Relaxed structures from a DFT study of randomly placed interstitial N atoms in Rh (Fm-3m); 12.0 per 100 lattice sites

They can include metastable forms, forms that only their symmetry keeps from distorting, and reference structures, such as a clean host or a free molecule. Many lattices were held, and may come from another functional. Learned potentials proposed many of the starting structures, and made any amorphous part.

A periodic cell (25 N and 208 Rh atoms), relaxed in PBEsol with the lattice free:
233
Lattice="3.8712 -9.6351 9.6886 3.8624 -7.6963 -11.6111 13.5595 5.7882 0.0031" pbc="T T T"
Rh 5.852 -7.715 -9.775
Rh 7.753 -5.765 -9.842
Rh 9.668 -3.82 -9.756
Rh 15.443 -1.972 -9.756
Rh 11.56 -5.793 -9.686
Rh 13.49 -3.851 -9.669
Rh 17.434 -3.858 -9.645
Rh 5.81 -9.629 -7.893
Rh 5.807 -5.766 -7.895
Rh 15.497 -3.868 -7.852
Rh 7.756 -3.774 -7.856
Rh 15.447 0.044 -7.866
Rh 9.649 -9.661 -7.791
Rh 7.78 -7.801 -7.813
Rh 3.899 -7.727 -7.849
Rh 11.591 -7.717 -7.842
N 7.792 -5.8 -7.84
Rh 9.761 -5.756 -7.827
Rh 13.508 -5.789 -7.811
Rh 17.424 -5.815 -7.783
Rh 11.543 -3.878 -7.827
Rh 13.473 -1.983 -7.817
N 3.885 -5.771 -7.448
N 5.921 -9.604 -5.937
Rh 9.667 -3.863 -5.883
Rh 7.828 -1.976 -5.858
Rh 11.429 -1.954 -5.924
Rh 5.818 -11.655 -5.832
Rh 9.686 -11.565 -5.826
Rh 7.872 -9.665 -5.825
Rh 11.575 -9.704 -5.847
Rh 9.623 -7.758 -5.819
N 11.601 -7.707 -5.807
Rh 13.611 -7.703 -5.82
Rh 17.412 -7.689 -5.823
Rh 5.839 -7.626 -5.785
Rh 15.485 -5.899 -5.82
Rh 7.798 -5.77 -5.828
Rh 11.564 -5.717 -5.826
Rh 13.461 -3.983 -5.828
Rh 2.093 -3.878 -5.841
Rh 5.83 -3.942 -5.775
N 15.491 -3.936 -5.841
Rh 17.466 -3.882 -5.756
N 13.379 -2.021 -5.811
Rh 15.636 -1.888 -5.815
Rh 13.494 0.037 -5.767
Rh 4.001 -5.788 -5.525
N 15.53 0.025 -5.439
Rh 9.709 -13.46 -3.896
Rh 7.812 -11.6 -3.903
Rh 11.519 -11.56 -3.888
N 13.516 -11.54 -3.902
Rh 15.519 -11.512 -3.888
Rh 5.809 -9.692 -3.869
Rh 9.675 -9.666 -3.851
Rh 13.556 -9.55 -3.862
Rh 17.365 -9.559 -3.866
Rh 15.471 -7.693 -3.873
Rh 19.385 -7.66 -3.894
Rh 17.408 -5.861 -3.873
N 7.722 -5.816 -3.862
N 9.513 -0.046 -3.948
Rh 7.803 -7.803 -3.838
Rh 11.603 -7.696 -3.782
Rh 9.744 -5.751 -3.815
Rh 13.558 -5.778 -3.798
Rh 11.621 -3.947 -3.849
Rh 15.546 -3.896 -3.773
Rh 7.743 -3.791 -3.79
Rh 9.606 -2.038 -3.846
Rh 13.714 -1.958 -3.78
Rh 7.578 0.01 -3.847
Rh 11.583 -0.044 -3.839
N 12.005 1.895 -3.786
Rh 13.878 1.924 -3.804
Rh 3.916 -7.709 -3.712
Rh 5.756 -5.773 -3.7
Rh 3.939 -3.851 -3.706
Rh 5.815 -1.92 -3.741
N 11.74 -2.029 -3.63
Rh 15.588 -0.029 -3.538
Rh 19.361 -9.567 -2.111
Rh 9.73 -15.379 -2.006
Rh 7.809 -13.43 -2.014
Rh 5.832 -11.639 -1.968
Rh 9.691 -11.552 -1.961
Rh 17.318 -11.567 -1.958
Rh 15.498 -9.612 -1.972
Rh 13.535 -7.68 -2.016
Rh 17.392 -7.653 -2.004
Rh 15.529 -5.751 -1.958
Rh 13.669 3.886 -1.999
Rh 11.597 -13.481 -1.949
Rh 15.457 -13.501 -1.864
Rh 13.52 -11.551 -1.885
N 5.866 -9.63 -1.872
Rh 7.864 -9.642 -1.92
Rh 11.549 -9.645 -1.944
Rh 9.734 -7.752 -1.927
Rh 7.782 -5.786 -1.851
Rh 11.579 -5.735 -1.925
Rh 13.602 -3.885 -1.895
Rh 17.384 -3.866 -1.881
Rh 2.076 -3.814 -1.864
Rh 7.686 -1.962 -1.85
Rh 3.912 -1.878 -1.899
Rh 5.805 0.012 -1.888
Rh 13.613 -0.033 -1.913
Rh 5.79 -7.65 -1.826
Rh 3.923 -5.783 -1.797
Rh 5.771 -3.792 -1.839
Rh 9.682 -3.825 -1.845
Rh 15.565 -2 -1.84
Rh 9.598 -0.086 -1.822
Rh 11.64 1.919 -1.838
N 9.631 1.959 -1.776
Rh 11.599 -1.982 -1.72
Rh 7.874 -15.382 -0.18
N 19.444 -9.618 -0.167
Rh 9.694 -13.419 -0.122
Rh 15.425 -11.576 -0.056
Rh 11.577 -11.546 -0.052
Rh 17.324 -9.618 -0.143
Rh 15.526 -7.658 -0.09
Rh 19.387 -7.593 -0.096
Rh 7.801 -11.567 -0.023
Rh 13.497 -9.698 -0.048
Rh 9.686 -9.633 0.006
Rh 11.507 -7.689 -0.003
N 13.521 -7.676 -0.007
Rh 9.759 -5.755 0.05
Rh 17.42 -5.791 -0.024
Rh 13.507 -5.668 -0.012
Rh 15.511 -3.835 0.021
Rh 2.061 -1.918 -0.002
Rh 5.785 -1.922 0.033
N 13.488 -0.066 0.048
Rh 3.9 0.006 -0.021
Rh 5.814 1.92 0.004
Rh 11.473 3.861 0.029
N 13.431 3.924 -0.042
Rh 5.828 -9.624 0.113
Rh 7.804 -7.763 0.059
Rh 3.852 -7.676 0.098
Rh 5.718 -5.753 0.096
N 7.727 -5.759 0.136
Rh 11.578 -3.868 0.053
Rh 3.896 -3.828 0.064
Rh 7.729 -3.747 0.072
Rh 13.576 -2.046 0.051
Rh 9.638 -1.947 0.073
Rh 7.693 -0.051 0.06
Rh 11.498 -0.033 0.101
Rh 15.591 0.013 0.056
Rh 13.66 1.933 0.053
Rh 9.63 1.897 0.18
Rh 7.799 -13.446 1.838
Rh 9.68 -11.556 1.829
Rh 13.484 -11.579 1.842
Rh 5.863 -11.547 1.832
Rh 15.453 -5.75 1.764
Rh 7.781 -9.563 1.904
Rh 11.556 -9.635 1.908
Rh 15.295 -9.628 1.888
N 17.234 -9.494 1.861
Rh 17.389 -7.573 1.899
Rh 13.477 -3.812 1.93
Rh 17.436 -3.826 1.874
Rh 3.895 -1.922 1.913
Rh 5.821 -0.037 1.893
Rh 5.831 -7.665 1.967
Rh 9.703 -7.706 1.971
Rh 13.434 -7.688 1.976
Rh 3.882 -5.761 1.97
Rh 11.541 -5.716 1.963
Rh 2.016 -3.868 1.992
Rh 5.79 -3.821 1.986
Rh 9.678 -3.811 2.001
Rh 7.726 -1.941 1.97
Rh 11.565 -1.947 1.988
Rh 15.475 -1.891 1.952
Rh 9.655 -0.037 1.979
Rh 13.544 0.004 2.044
Rh 11.569 1.907 1.996
Rh 7.751 -5.753 2.095
N 15.329 -5.823 3.675
N 5.797 -11.54 3.844
Rh 13.42 -9.623 3.758
Rh 11.515 -7.657 3.833
Rh 13.372 -5.741 3.839
Rh 15.376 -3.74 3.799
N 17.498 -3.722 3.846
Rh 13.498 -1.866 3.836
N 9.763 -11.598 3.883
Rh 7.797 -11.491 3.93
Rh 5.949 -9.501 3.901
Rh 9.671 -9.531 3.874
Rh 15.359 -7.78 3.869
Rh 7.784 -7.66 3.897
Rh 3.9 -7.551 3.878
Rh 5.831 -5.761 3.896
Rh 17.363 -5.811 3.949
Rh 9.668 -5.749 3.884
Rh 3.909 -3.889 3.856
Rh 7.73 -3.833 3.874
Rh 11.589 -3.806 3.882
Rh 9.686 -1.932 3.858
Rh 11.586 -0.004 3.862
Rh 15.497 0.021 3.861
Rh 9.668 -3.828 5.704
Rh 9.677 -7.657 5.82
Rh 5.874 -7.63 5.848
Rh 13.335 -7.637 5.781
Rh 3.91 -5.757 5.806
Rh 7.737 -5.78 5.779
Rh 11.544 -5.742 5.755
Rh 13.425 -3.788 5.804
Rh 11.635 -1.865 5.768
Rh 15.479 -1.787 5.819
Rh 5.935 -11.504 5.929
Rh 7.802 -9.527 5.89
Rh 15.396 -5.796 5.884
N 15.426 -3.752 5.948
Rh 17.515 -3.773 5.893
Rh 5.91 -9.557 7.721
Rh 3.953 -7.631 7.73
Rh 9.665 -5.848 7.749
Rh 7.776 -7.672 7.755
Rh 11.49 -7.696 7.807
Rh 13.449 -5.701 7.784
Rh 15.445 -3.817 7.869
Rh 3.959 -9.541 9.592

A periodic cell (25 N and 208 Rh atoms), relaxed in PBEsol with the lattice free:
233
Lattice="3.908 -7.7362 -11.5633 -11.6356 3.8807 -7.6875 7.7505 11.5844 -3.863" pbc="T T T"
Rh -1.843 3.781 -21.246
N -1.929 5.784 -21.217
Rh 0.131 5.766 -21.223
Rh -3.82 3.827 -19.485
Rh -1.875 1.961 -19.36
Rh -5.905 -1.912 -19.267
Rh -3.872 0.128 -19.302
Rh 0.137 3.829 -19.31
Rh 2 5.756 -19.312
Rh 0.1 7.653 -19.304
Rh -1.829 5.75 -19.233
N -3.549 3.89 -17.585
Rh -5.828 -3.932 -17.365
Rh -7.753 -1.978 -17.358
Rh -5.85 0.038 -17.434
Rh -1.954 0.059 -17.418
Rh -3.893 1.998 -17.388
Rh 0.139 1.967 -17.403
Rh 3.924 1.99 -17.383
Rh 2.03 3.828 -17.4
Rh -1.646 3.858 -17.409
Rh 5.774 3.858 -17.393
Rh 3.907 5.731 -17.399
Rh 0.171 5.767 -17.413
Rh -1.802 7.588 -17.357
Rh 0.132 9.534 -17.356
Rh -3.803 -2.024 -17.339
N -0.036 -0.079 -17.344
Rh 2 7.628 -17.339
N -1.908 9.602 -17.333
Rh -3.994 5.714 -17.237
Rh -5.827 -2.074 -15.461
Rh -7.831 0.034 -15.513
N -5.789 -0.041 -15.498
Rh -3.683 -0.029 -15.461
Rh 3.901 3.848 -15.516
Rh 2.028 5.769 -15.478
Rh 0.103 7.618 -15.48
Rh -3.829 -4.034 -15.418
Rh 0.066 -3.904 -15.428
Rh -1.761 -2 -15.376
Rh 1.96 -2.018 -15.394
Rh 3.875 -0.059 -15.353
Rh -1.824 1.936 -15.362
Rh 1.977 1.903 -15.409
Rh 5.826 1.925 -15.408
Rh -5.958 2.046 -15.4
Rh 0.258 3.853 -15.424
Rh 7.778 3.914 -15.366
Rh 5.834 5.722 -15.431
Rh -1.919 5.818 -15.413
Rh -4.01 7.705 -15.385
Rh 3.846 7.673 -15.399
Rh 2 9.538 -15.386
Rh -1.947 9.684 -15.396
N -3.737 -2.071 -15.3
Rh 0.052 -0.019 -15.328
N -3.916 1.948 -15.306
N -1.658 3.915 -15.311
Rh -4.064 3.958 -15.263
Rh -1.856 -3.932 -13.565
Rh 5.79 -0.032 -13.61
Rh 7.707 1.963 -13.564
Rh 0.092 -5.718 -13.542
Rh 1.985 -3.89 -13.508
Rh 0.093 -1.952 -13.514
Rh 3.848 -1.994 -13.534
N -7.746 -0.063 -13.496
Rh -5.701 0.028 -13.484
Rh 1.975 -0.037 -13.514
Rh 3.851 1.847 -13.524
Rh 0.104 1.912 -13.455
Rh -7.819 2.079 -13.496
Rh 1.923 3.857 -13.459
N 3.924 3.85 -13.486
Rh 5.91 3.869 -13.502
Rh 9.743 3.927 -13.523
Rh 7.791 5.786 -13.482
Rh -1.938 7.741 -13.47
N 0.069 7.728 -13.481
Rh 2.054 7.727 -13.45
Rh -3.87 9.754 -13.461
Rh -3.818 -1.989 -13.374
Rh -1.811 -0.007 -13.44
Rh -3.832 1.983 -13.356
Rh -1.893 3.892 -13.359
Rh -5.925 3.98 -13.419
Rh -3.97 5.747 -13.405
Rh 0.087 5.722 -13.442
Rh 3.869 5.852 -13.437
Rh -5.966 7.722 -13.435
N -3.967 7.742 -13.396
Rh 5.818 7.722 -13.389
Rh 3.875 9.638 -13.398
Rh -0.02 9.729 -13.413
Rh -1.967 11.59 -13.427
Rh 7.75 3.867 -11.666
Rh 2.007 -5.773 -11.552
Rh 0.134 -3.889 -11.574
Rh 3.866 -3.862 -11.574
Rh 1.981 -1.995 -11.613
Rh 5.773 -1.996 -11.622
Rh -1.872 -1.905 -11.574
Rh 0.084 -0.033 -11.638
Rh 3.753 -0.019 -11.593
N 5.74 0.02 -11.599
Rh 1.967 1.944 -11.553
Rh -1.88 1.951 -11.612
Rh 5.786 1.994 -11.563
Rh -3.961 3.908 -11.566
Rh 0.116 3.867 -11.581
Rh -1.929 5.781 -11.594
Rh 5.766 5.812 -11.569
Rh 9.712 5.764 -11.623
Rh 7.723 7.741 -11.644
Rh -3.817 11.587 -11.574
Rh -1.945 13.535 -11.555
N -1.888 -3.89 -11.548
Rh -3.696 -0.026 -11.538
Rh -9.814 2.032 -11.492
Rh -5.79 2.003 -11.502
N -7.849 2.085 -11.452
Rh 3.854 3.869 -11.463
Rh -7.822 4.036 -11.517
Rh -5.883 5.809 -11.487
Rh 1.96 5.816 -11.483
Rh 3.851 7.731 -11.524
Rh 0.051 7.786 -11.46
Rh -5.814 9.665 -11.521
Rh -1.927 9.736 -11.507
Rh 1.975 9.684 -11.494
Rh -0.002 11.604 -11.53
N -5.622 -0.082 -11.423
Rh -7.789 -0.011 -11.43
Rh -3.909 7.775 -11.432
Rh 1.939 -3.883 -9.659
Rh 3.784 -1.934 -9.667
N 7.801 3.796 -9.72
Rh -7.8 5.851 -9.697
Rh -5.812 7.773 -9.651
Rh -1.902 11.61 -9.652
Rh -0.001 13.513 -9.656
Rh 0.06 -2.027 -9.624
Rh -1.984 -0.104 -9.58
N 0.08 -0.053 -9.632
Rh 2.043 0.021 -9.642
Rh 5.594 0.043 -9.573
N -2.026 1.904 -9.619
Rh -3.982 1.963 -9.568
Rh 0.094 2.01 -9.619
Rh 3.796 1.997 -9.584
Rh -9.772 3.918 -9.598
Rh -5.794 3.878 -9.604
Rh -1.905 3.878 -9.633
Rh 1.941 3.882 -9.615
Rh 5.67 3.857 -9.596
Rh -3.973 5.8 -9.622
Rh 0.095 5.8 -9.625
Rh 3.853 5.801 -9.617
Rh 7.563 5.802 -9.611
N -1.946 5.932 -9.621
Rh 1.952 7.742 -9.626
Rh 5.654 7.758 -9.625
N 7.626 7.821 -9.612
Rh -1.915 7.894 -9.635
Rh -3.851 9.713 -9.648
Rh 0.028 9.721 -9.65
Rh 3.864 9.676 -9.615
Rh 1.932 11.61 -9.645
Rh -5.791 -0.022 -9.464
Rh -7.776 1.965 -9.48
Rh 3.842 7.733 -7.786
Rh -3.899 7.775 -7.81
Rh 0.038 7.777 -7.815
Rh -1.895 9.737 -7.781
Rh 1.925 9.707 -7.807
Rh 0.026 11.603 -7.751
Rh 3.881 11.61 -7.821
Rh -1.998 -1.928 -7.656
Rh 1.941 -1.853 -7.731
Rh 3.77 0.065 -7.665
Rh -5.813 1.934 -7.66
Rh 5.631 1.916 -7.656
Rh 1.931 1.992 -7.656
Rh -7.762 3.806 -7.684
Rh 3.827 3.868 -7.682
Rh 1.928 5.747 -7.738
Rh -5.762 5.775 -7.734
Rh 5.71 5.812 -7.672
N -7.788 5.871 -7.733
Rh 5.829 9.71 -7.719
Rh -3.891 -0.022 -7.628
Rh -0.004 0.029 -7.623
Rh -1.957 1.954 -7.602
Rh -3.932 3.848 -7.649
Rh 0.055 3.859 -7.648
Rh -1.94 5.752 -7.643
Rh 7.73 7.782 -7.608
Rh 1.903 -3.714 -5.837
Rh -0.039 -1.774 -5.769
Rh -1.952 0.033 -5.771
Rh 1.872 0.083 -5.783
Rh -3.868 1.927 -5.77
Rh -0.014 1.963 -5.762
Rh -5.76 3.782 -5.766
Rh -1.939 3.849 -5.775
Rh 1.908 3.855 -5.752
Rh -3.879 5.666 -5.776
Rh -0.005 5.667 -5.771
Rh 3.828 5.667 -5.762
Rh -1.944 7.739 -5.806
N 0.015 7.663 -5.814
Rh 1.959 7.726 -5.801
Rh 5.941 7.728 -5.756
Rh 3.834 9.66 -5.818
Rh 7.774 9.686 -5.761
N 3.92 11.639 -5.791
Rh 5.928 11.623 -5.794
Rh 3.789 1.959 -5.746
N 3.996 7.636 -5.747
Rh -5.817 1.924 -3.895
Rh -1.906 1.966 -3.882
Rh 5.87 9.674 -3.945
Rh -0.018 0.061 -3.847
Rh 1.876 1.96 -3.835
Rh -0.018 3.849 -3.846
Rh 3.837 3.848 -3.844
Rh 1.908 5.711 -3.811
Rh 3.857 7.664 -3.767
Rh 1.864 3.88 -1.958
Rh 3.891 5.717 -2.006
Rh -0.017 1.962 -1.936
Rh 0.027 0.031 -0.026

A periodic cell (25 N and 208 Rh atoms), relaxed in PBEsol with the lattice free:
233
Lattice="0.0046 7.7315 11.5854 -0.0142 -11.5892 7.7182 15.4947 0.016 -0.0045" pbc="T T T"
Rh 7.656 -0.019 0.026
Rh 15.452 0.004 0.011
Rh 15.459 -1.911 1.821
Rh 3.838 -1.905 1.945
Rh 7.661 -1.931 1.939
Rh 11.706 -1.94 1.94
Rh 1.914 -0.001 1.932
Rh 13.527 0.038 1.908
N 9.68 -2.005 2.005
Rh 5.821 -0.029 1.963
Rh 9.687 0.067 2.03
Rh 7.766 -3.842 3.746
N 0.006 -1.925 3.789
Rh 2.017 -1.886 3.848
Rh 5.75 -1.878 3.833
Rh 13.468 -1.921 3.848
Rh 3.863 0.028 3.836
Rh 0.009 0.088 3.842
Rh 1.937 1.912 3.845
Rh 13.604 1.912 3.823
Rh 1.868 -5.76 3.86
Rh 5.789 -5.762 3.917
Rh 13.537 -5.762 3.864
Rh 11.658 -3.889 3.869
Rh 15.44 -3.925 3.852
Rh 3.81 -3.797 3.86
Rh 7.685 0.023 3.865
Rh 11.672 0.048 3.868
Rh 5.785 1.917 3.859
Rh 9.664 1.868 3.858
Rh 9.739 -1.895 3.959
Rh 1.841 -7.702 5.704
Rh 3.883 -5.778 5.692
Rh 15.381 -5.799 5.732
Rh 1.93 -3.858 5.67
Rh 5.742 -3.814 5.693
N 7.824 -3.768 5.688
Rh 3.871 -1.825 5.72
Rh 5.757 -0.009 5.738
Rh 9.698 -0.023 5.744
Rh 0.049 1.901 5.732
Rh 7.689 1.883 5.705
Rh 11.644 1.89 5.73
N 7.755 -7.797 5.794
Rh 5.773 -7.652 5.771
Rh 9.804 -7.709 5.817
Rh 13.535 -7.715 5.772
Rh 7.862 -5.768 5.79
Rh 11.605 -5.799 5.782
Rh 9.823 -3.853 5.785
Rh 13.455 -3.932 5.779
Rh 11.645 -1.929 5.775
Rh 15.424 -1.934 5.787
Rh 7.748 -1.809 5.769
Rh 13.556 0.035 5.751
Rh 2 0.074 5.779
Rh 3.878 1.935 5.764
Rh 1.892 3.79 5.758
Rh 5.811 3.832 5.764
Rh 9.622 3.895 5.846
Rh 2 -5.796 7.646
Rh 15.345 -3.967 7.623
N 1.89 -3.81 7.643
Rh 11.705 -11.551 7.718
N 9.658 -11.492 7.736
Rh 1.81 -9.764 7.72
Rh 13.543 -9.658 7.717
N 1.788 -7.763 7.717
Rh 3.948 -7.669 7.7
Rh 11.647 -7.722 7.732
Rh 15.322 -7.733 7.689
Rh 5.829 -5.831 7.743
Rh 13.483 -5.834 7.673
Rh 11.616 -3.874 7.72
Rh 3.896 -3.786 7.661
Rh 9.73 -1.914 7.734
Rh 13.457 -1.943 7.701
Rh 2.026 -1.801 7.71
Rh 5.813 -1.825 7.712
N 15.449 -1.711 7.744
Rh 7.764 -0.085 7.723
Rh 11.622 -0.146 7.725
Rh 3.903 0.016 7.709
Rh 0.034 0.183 7.724
Rh 1.969 1.936 7.713
Rh 5.714 1.912 7.703
N 7.675 1.947 7.693
Rh 13.637 1.915 7.734
Rh 0.137 3.84 7.72
Rh 3.852 3.759 7.703
Rh 7.743 3.938 7.731
N 3.925 -9.719 7.756
Rh 5.891 -9.683 7.764
Rh 9.729 -9.543 7.754
Rh 7.764 -7.707 7.822
Rh 9.764 -5.785 7.784
N 5.888 -3.852 7.792
Rh 7.896 -3.841 7.793
N 11.644 1.786 7.788
Rh 9.682 1.88 7.773
Rh 11.568 3.961 7.84
N 13.695 3.955 7.803
Rh 9.703 -7.704 9.574
Rh 13.551 -7.725 9.629
Rh 3.895 -5.805 9.579
Rh 7.77 -5.775 9.649
Rh 11.666 -5.766 9.618
Rh 5.845 -0.05 9.638
Rh 1.958 0.047 9.618
Rh 3.874 1.945 9.564
Rh 3.869 -9.679 9.738
Rh 7.673 -9.665 9.678
Rh 15.431 -9.686 9.652
Rh 11.689 -9.647 9.657
Rh 1.879 -7.784 9.715
Rh 5.848 -7.722 9.651
Rh 15.441 -5.897 9.653
Rh 9.734 -3.859 9.652
Rh 13.449 -3.884 9.662
Rh 1.964 -3.836 9.708
Rh 3.925 -1.882 9.674
Rh 7.817 -1.909 9.658
Rh 11.63 -1.948 9.662
Rh 15.453 -1.882 9.709
Rh 9.709 -0.069 9.699
Rh 13.562 0.012 9.696
Rh 7.773 1.925 9.71
Rh -0.001 1.955 9.684
Rh 1.875 3.866 9.683
Rh 5.815 3.889 9.677
Rh 9.686 3.918 9.715
Rh 7.712 5.722 9.698
Rh 0.015 5.817 9.72
Rh 11.67 5.813 9.723
N 15.437 -3.939 9.795
Rh 5.875 -3.804 9.755
Rh 11.623 1.925 9.766
Rh 13.596 3.91 9.778
Rh 3.822 5.777 9.761
N 9.564 -7.724 11.541
Rh 11.696 -7.705 11.468
N 3.857 -5.743 11.514
Rh 9.675 -5.709 11.527
Rh 9.685 -1.964 11.527
Rh 7.808 -0.031 11.507
Rh 11.635 -0.012 11.5
Rh 5.9 1.942 11.495
N 3.847 2.008 11.539
Rh 9.676 1.958 11.519
Rh 7.743 3.868 11.534
Rh 9.694 5.738 11.538
Rh -0.009 -7.77 11.566
Rh 3.866 -7.815 11.577
Rh 7.602 -7.734 11.571
Rh 1.839 -5.84 11.598
Rh 5.894 -5.773 11.573
Rh 13.572 -5.786 11.578
Rh 11.644 -3.858 11.551
Rh 7.775 -3.84 11.559
Rh 3.894 -3.748 11.581
Rh 1.935 -2.006 11.648
Rh 5.873 -1.903 11.559
Rh 13.541 -1.943 11.588
N 1.836 -0.054 11.612
Rh 3.949 -0.04 11.565
Rh 15.359 0.021 11.613
Rh 1.817 2.024 11.615
Rh 13.594 1.979 11.57
Rh 11.659 3.857 11.558
Rh 15.481 3.905 11.602
Rh 3.833 3.985 11.61
Rh 1.893 5.804 11.614
Rh 5.803 5.782 11.595
Rh 13.554 5.824 11.595
Rh 3.855 7.62 11.618
Rh 15.459 -3.855 11.736
Rh 13.656 -7.705 13.444
Rh 5.871 -3.814 13.431
Rh 9.684 -3.842 13.361
Rh 7.799 -1.867 13.434
N 11.624 -7.636 13.47
Rh 0.014 -5.797 13.501
Rh 3.819 -5.831 13.505
Rh 7.719 -5.805 13.462
Rh 11.642 -5.674 13.49
Rh 13.56 -3.855 13.52
Rh 1.84 -3.837 13.529
Rh 11.663 -2.006 13.472
Rh 3.913 -1.903 13.454
Rh 15.4 -1.936 13.549
Rh 5.899 -0.026 13.471
Rh 9.639 0.012 13.45
N 11.632 -0.005 13.513
Rh 13.624 0.024 13.529
Rh 7.881 1.929 13.474
Rh 11.645 2.015 13.486
Rh 9.726 3.766 13.489
Rh 1.889 3.902 13.539
Rh 13.53 3.859 13.48
Rh 5.785 3.974 13.524
Rh 1.835 0.03 13.605
Rh 3.795 1.997 13.586
N 5.901 1.971 13.552
Rh 15.426 2.01 13.551
N 9.797 -3.8 15.312
Rh 5.861 -5.871 15.423
Rh 7.766 -3.898 15.43
N 5.79 -3.785 15.442
N 3.592 -1.805 15.372
Rh 5.895 -1.8 15.394
Rh 9.732 -1.831 15.423
Rh 7.84 0.011 15.368
Rh 3.821 0.126 15.446
Rh 9.759 1.961 15.42
N 3.757 -5.872 15.516
Rh 1.78 -5.805 15.463
Rh 9.636 -5.824 15.492
Rh 13.594 -5.677 15.48
Rh 3.719 -3.852 15.46
Rh 15.451 -3.867 15.466
Rh 11.75 -3.826 15.474
Rh 1.673 -1.917 15.459
Rh 13.581 -1.938 15.49
Rh 11.651 0.014 15.523
Rh 15.409 0.047 15.455
Rh 1.809 -3.879 17.414
Rh 5.807 -3.911 17.44
Rh 9.7 -3.866 17.37
Rh 13.55 -3.85 17.412
Rh 7.739 -2.008 17.4
Rh 15.407 -1.956 17.381
Rh 3.877 -1.923 17.355
Rh 11.694 -1.867 17.385
